Relaxed point defects in Ge2STe (P21/c)

Each is one defect in a periodic cell, named by the atoms that it adds and removes. Nearby atoms may have rearranged, and its site needn't be the most stable one. Unless it was free, the lattice is the bulk crystal's, which may come from another functional.

One interstitial H atom (Ge32HS16Te16, charge +1), loosely relaxed in r2SCAN+rVV10:
65
Lattice="7.6912 -9.1819 -0.0906 -7.6912 -9.1819 0.0906 -7.4664 0 -11.3174" pbc="T T T"
Ge -10.488 -8.146 -10.908
Ge -6.297 -17.829 -9.941
Ge -2.825 -13.292 -9.919
Ge -6.382 -13.247 -9.889
Ge -2.835 -8.796 -9.884
Ge -6.375 -8.658 -9.884
Ge -6.361 -4.087 -9.882
S -4.578 -16.104 -9.802
Ge -10.536 -13.399 -9.784
Te -0.751 -11.472 -9.84
Te -0.772 -6.953 -9.831
Te -8.37 -6.77 -9.771
Te -8.516 -11.516 -9.707
S -4.584 -11.646 -9.568
S -4.555 -7.103 -9.52
S -4.55 -2.5 -9.538
S -2.706 -13.883 -7.553
S -2.712 -9.379 -7.515
S -2.701 -4.815 -7.506
Ge -4.336 -15.687 -7.396
S -10.393 -9.596 -7.377
Te 1.283 -9.224 -7.322
Te -6.44 -13.894 -7.202
Ge -4.429 -11.085 -7.189
Ge -0.886 -10.931 -7.169
Te -6.505 -9.263 -7.201
Ge -4.412 -6.518 -7.157
Ge -0.902 -6.419 -7.158
Te -6.482 -4.68 -7.177
Ge -4.538 -2.082 -7.179
Ge -8.682 -6.351 -7.09
Ge -8.504 -11.139 -7.03
H -10.478 -9.225 -6.074
Ge 1.137 -11.951 -4.25
Ge 1.161 -7.326 -4.289
Ge -6.58 -11.989 -4.174
Ge -3.077 -11.821 -4.184
Te -0.999 -9.049 -4.17
Ge -6.573 -7.308 -4.221
Ge -3.058 -16.371 -4.087
Te -1.019 -13.656 -4.141
Ge -3.076 -7.264 -4.145
Te -1.047 -4.53 -4.081
Ge -3.065 -2.648 -4.118
Te -8.683 -9.04 -3.99
S -4.782 -8.943 -3.896
S 2.931 -8.931 -3.887
S -4.761 -13.534 -3.797
S -4.757 -4.359 -3.746
S -2.94 -11.208 -1.806
S 4.764 -11.236 -1.848
S -2.919 -15.833 -1.735
Te 0.968 -11.374 -1.572
Te 1.017 -6.802 -1.599
S -2.932 -6.629 -1.639
Te -6.713 -11.413 -1.498
Ge -4.693 -9.563 -1.547
Ge -1.146 -9.632 -1.502
Ge 3.042 -9.528 -1.509
Te -6.71 -6.791 -1.535
Ge 3.059 -4.942 -1.5
Ge -1.129 -14.232 -1.447
Ge -1.046 -5.02 -1.37
Ge -4.731 -4.89 -1.358
Ge -1.133 -0.469 -1.392

One interstitial H atom (Ge32HS16Te16, charge -1), loosely relaxed in r2SCAN+rVV10:
65
Lattice="7.6912 -9.1819 -0.0906 -7.6912 -9.1819 0.0906 -7.4664 0 -11.3174" pbc="T T T"
Ge -6.398 -17.873 -9.872
Ge -2.877 -13.269 -9.906
Ge -6.419 -13.174 -9.931
Te -0.861 -7.018 -9.874
H -4.706 -5.134 -9.929
Ge -3.129 -4.339 -9.936
Ge -6.223 -4.194 -9.912
Te -8.498 -11.462 -9.804
Te -0.828 -11.472 -9.817
Ge -2.822 -9.057 -9.795
Ge -6.501 -8.892 -9.812
Ge -10.565 -8.757 -9.8
Te -8.5 -6.943 -9.754
S -4.606 -16.252 -9.559
S -4.598 -2.431 -9.612
S -4.61 -11.588 -9.531
S -4.605 -7.445 -9.444
S -2.84 -4.931 -7.574
S -2.753 -13.923 -7.546
S -2.728 -9.451 -7.397
S -10.459 -9.384 -7.439
Te -6.562 -13.835 -7.26
Te 1.198 -9.267 -7.276
Ge -4.47 -15.638 -7.212
Ge -4.496 -6.701 -7.162
Ge -0.993 -6.427 -7.226
Te -6.466 -4.733 -7.235
Ge -4.451 -1.931 -7.239
Ge -8.73 -11.063 -7.147
Ge -4.48 -11.132 -7.131
Ge -0.906 -11.049 -7.148
Te -6.586 -9.328 -7.126
Ge -8.669 -6.365 -7.099
Ge 1.215 -11.909 -4.296
Ge 1.205 -7.278 -4.252
Ge -2.986 -16.368 -4.186
Ge -6.511 -11.887 -4.2
Ge -2.966 -11.769 -4.196
Ge -6.502 -7.323 -4.177
Ge -2.997 -7.195 -4.177
Te -0.951 -4.449 -4.15
Ge -3.004 -2.612 -4.166
Te -0.921 -13.625 -4.142
Te -0.921 -9.012 -4.116
Te -8.649 -9.045 -4.03
S -4.696 -13.475 -3.88
S 2.993 -8.875 -3.894
S -4.705 -8.915 -3.835
S -4.705 -4.335 -3.835
S -2.854 -15.761 -1.82
S -2.846 -11.2 -1.821
S -2.853 -6.613 -1.795
S -2.869 -2.036 -1.781
Te 1.081 -11.347 -1.607
Te 1.08 -6.732 -1.565
Ge -4.554 -14.045 -1.517
Te -6.633 -11.375 -1.507
Ge -4.574 -9.515 -1.457
Ge 3.135 -9.495 -1.523
Te -6.635 -6.783 -1.496
Ge -4.577 -4.928 -1.453
Ge -1.05 -14.197 -1.435
Ge -1.046 -9.614 -1.43
Ge -1.056 -5.006 -1.44
Ge -1.065 -0.454 -1.431

One interstitial H atom (Ge64HS32Te32, atomic moments summing to 0.6 μB), relaxed in r2SCAN+rVV10:
129
Lattice="-15.3823 0 0.1813 -7.4664 9.1819 -11.3174 -7.4664 -9.1819 -11.3174" pbc="T T T"
Ge -25.709 0.332 -21.087
Ge -18.027 0.371 -21.098
Ge -29.222 0.458 -21.058
Ge -21.508 0.47 -21.107
S -25.599 -0.192 -18.672
S -17.894 -0.211 -18.72
Te -13.934 -0.036 -18.528
Ge -19.589 -1.938 -18.384
Ge -16.086 -1.784 -18.358
Te -21.653 -0.094 -18.426
Ge -19.604 2.644 -18.388
Ge -27.322 2.664 -18.408
Ge -16.12 2.766 -18.377
Ge -27.285 -1.908 -18.301
Ge -23.824 -1.802 -18.292
Ge -23.796 2.728 -18.313
H -26.577 2.287 -16.798
Ge -13.969 -2.768 -15.493
Ge -10.492 -2.652 -15.474
Ge -13.987 1.849 -15.455
Ge -21.668 -2.77 -15.404
Ge -18.178 -2.657 -15.385
Ge -21.66 1.818 -15.385
Ge -18.178 1.934 -15.377
Ge -10.455 1.919 -15.363
Te -23.819 -4.498 -15.266
Te -16.113 -4.498 -15.346
Te -23.811 0.073 -15.308
Te -16.115 0.094 -15.347
Te -16.129 4.674 -15.341
Te -23.847 4.614 -15.237
S -19.882 -4.373 -15.056
S -12.187 -4.374 -15.142
S -12.179 0.257 -15.104
S -12.18 4.761 -15.092
S -19.877 0.213 -15.047
S -19.886 4.792 -15.047
S -10.348 -6.682 -13.1
S -10.35 -2.079 -13.099
S -10.351 7.08 -13.089
S -18.039 -6.685 -13.024
S -18.043 -2.093 -13.01
S -18.046 2.495 -13.003
S -18.05 7.092 -13.014
S -10.372 2.546 -12.919
Te -21.808 -6.802 -12.753
Te -14.11 -6.799 -12.821
Ge -8.562 -5.08 -12.773
Ge -12.045 -4.961 -12.769
Te -14.104 -2.198 -12.813
Ge -8.57 -0.468 -12.794
Te -14.128 2.383 -12.782
Te -14.121 6.981 -12.805
Ge -16.254 -5.083 -12.676
Ge -19.739 -4.968 -12.682
Te -21.813 -2.198 -12.727
Ge -16.254 -0.489 -12.672
Ge -19.739 -0.369 -12.67
Ge -12.04 -0.354 -12.732
Te -21.82 2.367 -12.71
Ge -16.269 4.106 -12.659
Ge -8.564 4.116 -12.706
Ge -19.751 4.21 -12.669
Ge -12.073 4.24 -12.679
Te -21.811 6.959 -12.733
Ge -10.572 -4.235 -9.782
Ge -14.058 -4.119 -9.778
Ge -10.575 0.365 -9.77
Ge -14.06 0.479 -9.775
Ge -10.564 4.949 -9.757
Ge -14.048 5.06 -9.771
Te -16.185 -6.994 -9.668
Te -8.493 -6.97 -9.734
Ge -18.275 -4.245 -9.724
Ge -21.745 -4.135 -9.659
Te -8.498 -2.403 -9.725
Ge -18.269 0.36 -9.683
Ge -21.752 0.476 -9.674
Te -8.506 2.198 -9.696
Ge -18.27 4.951 -9.686
Ge -21.752 5.076 -9.683
Te -8.503 6.799 -9.711
Te -16.208 -2.408 -9.639
Te -16.202 2.199 -9.627
Te -16.192 6.776 -9.638
S -19.942 -7.157 -9.528
S -12.267 -7.098 -9.445
S -19.968 -2.522 -9.353
S -12.271 -2.514 -9.441
S -12.275 2.081 -9.426
S -19.963 6.679 -9.356
S -12.264 6.668 -9.433
S -19.965 2.079 -9.349
S -18.133 -4.859 -7.351
S -10.439 -4.816 -7.404
S -10.434 -0.233 -7.396
S -10.432 4.362 -7.381
S -18.124 -0.227 -7.31
S -18.129 4.37 -7.311
Te -6.493 -0.111 -7.181
Te -6.492 4.498 -7.186
Te -14.201 -4.699 -7.102
Te -6.504 -4.67 -7.14
Ge -12.137 -1.95 -7.068
Te -14.2 -0.108 -7.104
Ge -12.136 2.644 -7.051
Te -14.188 4.502 -7.094
Ge -19.818 -1.951 -6.979
Ge -16.345 -1.836 -6.96
Ge -8.647 -1.836 -7.049
Ge -19.825 2.646 -6.975
Ge -16.339 2.773 -6.955
Ge -8.64 2.767 -7.023
Ge -6.487 -2.806 -4.15
Ge -6.506 1.805 -4.175
Ge -3.021 1.928 -4.155
Ge -14.23 -2.818 -4.087
Ge -10.725 -2.661 -4.065
Ge -3.031 -2.698 -4.142
Ge -14.209 1.806 -4.107
Ge -10.711 1.932 -4.082
Te -8.658 0.077 -4.035
Te -16.356 0.074 -3.945
S -4.718 0.207 -3.818
S -12.414 0.213 -3.75
Ge -8.8 -0.484 -1.358
Ge -1.097 -0.498 -1.446
Ge -12.284 -0.371 -1.373
Ge -4.578 -0.374 -1.442
